Relaxed structures: I4122 CdAs2(110) on R-3m RbDyO2(0001)

4 cells of CdAs2(110) on 10 of RbDyO2(0001), with [001] along [5-1-40]; the film is strained by +2.2% and −4.2% in the plane and +1.2% along its normal. The learned potential PET-MAD placed the film on the substrate, for up to three pairs of terminations. DFT then relaxed up to 6 Å on each side of the interface, with the rest of the substrate held and the rest of the film rigid, and the same atoms of each slab alone.

The interface (64 As, 32 Cd, 30 Dy, 60 O and 30 Rb atoms), relaxed in r2SCAN+rVV10:
216
Lattice="-1.7332 -9.0061 0 10.3993 -6.0041 0 0 0 56" pbc="T T F"
Rb 1.603 -9.084 6.52
Rb 8.536 -9.084 6.52
Rb -0.13 -6.082 6.52
Rb 6.803 -6.082 6.52
Rb 5.07 -3.079 6.52
O 3.398 -10.044 8.355
O 1.665 -7.042 8.355
O 8.597 -7.042 8.355
O -0.069 -4.04 8.355
O 6.864 -4.04 8.355
O 8.707 -12.982 8.465
O 0.041 -9.98 8.465
O 6.974 -9.98 8.465
O 5.24 -6.978 8.465
O 3.507 -3.976 8.465
Dy 6.939 -14.003 9.45
Dy 5.206 -11.001 9.45
Dy 3.473 -7.999 9.45
Dy 1.74 -4.997 9.45
Dy 0.006 -1.995 9.45
Dy 8.65 -11.014 9.597
Dy -0.016 -8.012 9.597
Dy 6.917 -8.012 9.597
Dy 5.184 -5.01 9.597
Dy 3.45 -2.008 9.597
O 3.487 -11.993 10.718
O 6.893 -12.029 10.666
O 1.754 -8.991 10.718
O 5.16 -9.027 10.666
O 8.687 -8.991 10.718
O 0.02 -5.989 10.718
O 3.427 -6.024 10.666
O 6.953 -5.989 10.718
O 10.36 -6.025 10.666
O 1.694 -3.022 10.666
Rb 8.666 -13.009 12.764
Rb 3.466 -10.007 12.764
Rb 6.933 -10.007 12.764
Rb 1.733 -7.005 12.764
Rb 5.2 -7.005 12.764
Rb 8.666 -7.005 12.764
Rb 0 -4.003 12.764
Rb 3.466 -4.003 12.764
Rb 6.933 -4.003 12.764
Rb 1.733 -1.001 12.764
O 5.2 -11.007 14.858
O 8.666 -11.007 14.858
O 0 -8.005 14.858
O 3.466 -8.005 14.858
O 6.933 -8.005 14.858
O 1.733 -5.003 14.858
O 5.2 -5.003 14.858
O 8.666 -5.003 14.858
O 0 -2.001 14.858
O 3.466 -2.001 14.858
Dy 6.933 -12.008 16.002
Dy 1.733 -9.006 16.002
Dy 5.2 -9.006 16.002
Dy 8.666 -9.006 16.002
Dy 0 -6.004 16.002
Dy 3.466 -6.004 16.002
Dy 6.933 -6.004 16.002
Dy 1.733 -3.002 16.002
Dy 5.2 -3.002 16.002
Dy 0 0 16.002
O 8.666 -13.009 17.146
O 3.466 -10.007 17.146
O 6.933 -10.007 17.146
O 1.733 -7.005 17.146
O 5.2 -7.005 17.146
O 8.666 -7.005 17.146
O 0 -4.003 17.146
O 3.466 -4.003 17.146
O 6.933 -4.003 17.146
O 1.733 -1.001 17.146
Rb 5.2 -11.007 19.24
Rb 8.666 -11.007 19.24
Rb 0 -8.005 19.24
Rb 3.466 -8.005 19.24
Rb 6.933 -8.005 19.24
Rb 1.733 -5.003 19.24
Rb 5.2 -5.003 19.24
Rb 8.666 -5.003 19.24
Rb 0 -2.001 19.24
Rb 3.466 -2.001 19.24
O 3.45 -11.972 21.33
O 6.95 -11.984 21.303
O 5.175 -8.998 21.347
O 0.047 -5.988 21.319
O 3.464 -5.987 21.341
O 6.967 -6.028 21.338
O 1.755 -2.976 21.34
O 0.011 -0.027 21.336
O 1.739 -8.982 21.382
O 8.683 -8.973 21.359
Dy 8.675 -12.986 22.449
Dy -0.009 -9.945 22.434
Dy -0.044 -4.023 22.413
Dy 3.542 -4.019 22.426
Dy 5.246 -13.005 22.498
Dy 3.514 -9.967 22.515
Dy 5.218 -6.998 22.468
Dy 8.644 -6.967 22.549
Dy 6.922 -10.012 22.556
Dy 1.747 -6.984 22.56
O 6.972 -13.976 23.537
O 5.183 -11.019 23.549
O 8.678 -10.997 23.572
O -0.004 -7.988 23.568
O 3.47 -7.987 23.621
O 6.937 -7.986 23.612
O 5.223 -4.986 23.57
O 1.752 -4.898 23.634
O 0.108 -2.081 23.715
O 3.408 -2.028 23.755
Cd 1.76 -3.053 24.842
Rb 3.878 -12.034 25.643
Rb 1.559 -8.821 25.634
Rb 8.322 -13.066 25.739
Rb 8.619 -8.914 25.665
Rb 5.235 -6.956 25.722
Cd 1.91 -4.467 27.225
As 8.872 -6.3 28.431
As 7.049 -4.73 28.442
As 8.074 -10.757 28.51
As 6.238 -9.195 28.462
As 2.97 -7.731 28.535
As 1.808 -1.672 28.474
As 0.938 -6.44 28.603
As 3.78 -3.095 28.622
Cd -0.281 -3.221 29.394
Cd 4.272 -10.639 29.517
Cd 5.006 -6.176 29.457
Cd -1.318 -7.844 29.551
As 5.53 -12.663 30.633
As 7.842 -11.824 30.68
As 0.32 -9.594 30.682
As 2.655 -8.857 30.674
As 6.406 -8.114 30.654
As 8.719 -7.333 30.652
As 1.169 -5.114 30.673
As 3.498 -4.337 30.705
Cd 7.987 -5.489 32.446
Cd 7.081 -9.96 32.451
Cd 1.91 -6.972 32.462
Cd 2.724 -2.451 32.458
As 7.627 -12.978 34.221
As 5.714 -11.475 34.223
As 2.428 -9.976 34.221
As 0.515 -8.473 34.223
As 8.494 -8.475 34.221
As 6.581 -6.972 34.223
As 3.294 -5.473 34.221
As 1.381 -3.97 34.223
Cd 4.503 -8.473 35.178
Cd -0.697 -5.471 35.178
Cd 5.37 -3.97 35.178
Cd 0.17 -0.968 35.178
As 7.396 -14.096 36.383
As 2.196 -11.094 36.383
As 5.954 -10.353 36.379
As 8.263 -9.593 36.383
As 0.755 -7.351 36.379
As 3.063 -6.591 36.383
As 6.821 -5.85 36.379
As 1.621 -2.848 36.379
Cd 6.667 -12.223 38.172
Cd 1.467 -9.221 38.172
Cd 7.534 -7.72 38.172
Cd 2.334 -4.718 38.172
As 8.061 -10.726 39.946
As 6.148 -9.224 39.948
As 2.861 -7.724 39.946
As 0.948 -6.222 39.948
As 8.927 -6.223 39.946
As 7.014 -4.721 39.948
As 3.728 -3.221 39.946
As 1.815 -1.719 39.948
Cd 4.07 -10.724 40.903
Cd -1.13 -7.722 40.903
Cd 4.936 -6.221 40.903
Cd -0.263 -3.219 40.903
As 5.521 -12.604 42.104
As 7.829 -11.845 42.109
As 0.321 -9.602 42.104
As 2.63 -8.843 42.109
As 6.388 -8.101 42.104
As 8.696 -7.342 42.109
As 1.188 -5.099 42.104
As 3.496 -4.34 42.109
Cd 7.1 -9.971 43.897
Cd 1.901 -6.969 43.897
Cd 7.967 -5.468 43.897
Cd 2.767 -2.466 43.897
As 7.648 -12.961 45.646
As 8.514 -8.458 45.646
As 5.711 -11.491 45.659
As 2.422 -9.99 45.658
As 0.533 -8.463 45.666
As 6.578 -6.988 45.659
As 3.289 -5.487 45.658
As 1.4 -3.96 45.666
Cd 4.373 -8.365 46.591
Cd -0.552 -5.579 46.596
Cd 5.24 -3.862 46.591
Cd 0.314 -1.076 46.596
As 7.43 -14.18 47.747
As 8.296 -9.677 47.747
As 5.929 -10.269 47.755
As 6.795 -5.766 47.755
As 2.146 -11.002 47.85
As 0.813 -7.443 47.854
As 3.013 -6.499 47.85
As 1.68 -2.94 47.854
Cd 6.68 -12.229 49.37
Cd 7.547 -7.726 49.37

The strained slab of I4122 CdAs2(110) alone (64 As and 32 Cd atoms), relaxed in r2SCAN+rVV10:
96
Lattice="-1.7332 -9.0061 0 10.3993 -6.0041 0 0 0 35.84" pbc="T T F"
Cd 1.178 -3.762 7.715
Cd 8.91 -8.62 7.751
As 7.746 -10.94 7.97
As 2.231 -1.385 7.981
As 6.055 -9.168 8.119
As 2.891 -7.671 8.147
As 7.087 -4.681 8.137
As 3.943 -3.151 8.111
As 0.944 -6.261 8.31
As 9.034 -6.092 8.293
Cd 4.991 -6.177 8.956
Cd 4.137 -10.664 9.232
Cd -1.087 -7.678 9.445
As 5.565 -12.604 10.333
As 7.876 -11.678 10.294
As 0.366 -9.667 10.311
As 2.684 -8.751 10.346
As 6.314 -8.123 10.332
As 3.68 -4.216 10.317
As 8.6 -7.179 10.471
As 1.391 -5.157 10.475
Cd -0.168 -3.138 10.594
Cd 7.057 -9.889 12.17
Cd 2.112 -7.027 12.247
Cd 7.889 -5.307 12.244
Cd 2.964 -2.458 12.173
As 7.697 -12.926 13.966
As 5.784 -11.424 13.968
As 2.498 -9.924 13.966
As 0.584 -8.422 13.968
As 8.564 -8.423 13.966
As 6.651 -6.921 13.968
As 3.364 -5.421 13.966
As 1.451 -3.919 13.968
Cd 4.573 -8.421 14.923
Cd -0.627 -5.419 14.923
Cd 5.44 -3.918 14.923
Cd 0.24 -0.916 14.923
As 7.466 -14.045 16.128
As 2.266 -11.043 16.128
As 6.024 -10.302 16.123
As 8.332 -9.542 16.128
As 0.825 -7.299 16.123
As 3.133 -6.54 16.128
As 6.891 -5.798 16.123
As 1.691 -2.796 16.123
Cd 6.737 -12.171 17.917
Cd 1.537 -9.169 17.917
Cd 7.603 -7.668 17.917
Cd 2.404 -4.666 17.917
As 8.13 -10.675 19.691
As 6.217 -9.172 19.693
As 2.931 -7.673 19.691
As 1.018 -6.17 19.693
As 8.997 -6.172 19.691
As 7.084 -4.669 19.693
As 3.797 -3.17 19.691
As 1.884 -1.667 19.693
Cd 4.14 -10.673 20.648
Cd -1.06 -7.671 20.648
Cd 5.006 -6.17 20.648
Cd -0.193 -3.168 20.648
As 5.591 -12.553 21.848
As 0.391 -9.551 21.848
As 6.458 -8.05 21.848
As 1.258 -5.048 21.848
As 7.899 -11.793 21.853
As 2.699 -8.791 21.853
As 8.766 -7.29 21.853
As 3.566 -4.288 21.853
Cd 7.17 -9.92 23.642
Cd 1.97 -6.918 23.642
Cd 8.037 -5.417 23.642
Cd 2.837 -2.415 23.642
As 7.718 -12.909 25.391
As 5.781 -11.439 25.404
As 2.492 -9.938 25.403
As 0.603 -8.411 25.41
As 8.584 -8.406 25.391
As 6.648 -6.936 25.404
As 3.359 -5.435 25.403
As 1.47 -3.908 25.41
Cd 4.443 -8.313 26.335
Cd -0.482 -5.528 26.341
Cd 5.31 -3.81 26.335
Cd 0.384 -1.025 26.341
As 7.5 -14.129 27.491
As 5.999 -10.217 27.5
As 8.366 -9.626 27.491
As 6.865 -5.714 27.5
As 2.216 -10.95 27.595
As 0.883 -7.391 27.598
As 3.082 -6.447 27.595
As 1.75 -2.889 27.598
Cd 6.75 -12.177 29.114
Cd 7.617 -7.674 29.114
